Relaxed structures: Fm-3m Al(100) on I4/mmm Rb2HgO2(001)

2 cells of Al(100) on 1 of Rb2HgO2(001), with [010] along [010]; the film is strained by +2.8% and +2.8% in the plane and −2.7% along its normal. The learned potential PET-MAD placed the film on the substrate, for up to three pairs of terminations. DFT then relaxed up to 6 Å on each side of the interface, with the rest of the substrate held and the rest of the film rigid, and the same atoms of each slab alone.

The interface (Al12Hg3O6Rb6), relaxed in r2SCAN+rVV10:
27
Lattice="4.0872 0 0 0 4.0872 0 0 0 46.08" pbc="T T F"
Rb 2.05 2.052 6.728
O 0.009 0.011 7.229
Hg 0.004 0.006 9.198
O 0 0 11.167
Rb 2.044 2.044 11.57
Rb 0 0 13.928
O 2.044 2.044 14.331
Hg 2.044 2.044 16.315
O 2.044 2.044 18.299
Rb 0 0 18.701
Rb 2.044 2.044 21.059
O 0 0 21.45
Hg 0 4.087 23.419
O 0 4.086 25.373
Rb 2.043 2.043 25.906
Al 2.024 0.015 29.483
Al 4.068 2.058 29.483
Al 4.068 0.015 31.471
Al 2.024 2.059 31.472
Al 2.024 0.015 33.44
Al 4.067 2.059 33.44
Al 4.067 0.016 35.545
Al 2.024 2.059 35.545
Al 2.025 0.015 37.512
Al 4.069 2.059 37.512
Al 4.069 0.014 39.498
Al 2.025 2.058 39.498

The strained slab of Fm-3m Al(100) alone (Al12), relaxed in r2SCAN+rVV10:
12
Lattice="4.0872 0 0 0 4.0872 0 0 0 23.04" pbc="T T F"
Al 2.022 0.018 6.411
Al 4.066 2.061 6.411
Al 4.066 0.018 8.414
Al 2.022 2.061 8.414
Al 2.022 0.018 10.397
Al 4.065 2.061 10.397
Al 4.065 0.018 12.506
Al 2.021 2.061 12.506
Al 2.023 0.017 14.473
Al 4.067 2.061 14.473
Al 4.067 0.016 16.459
Al 2.023 2.06 16.459
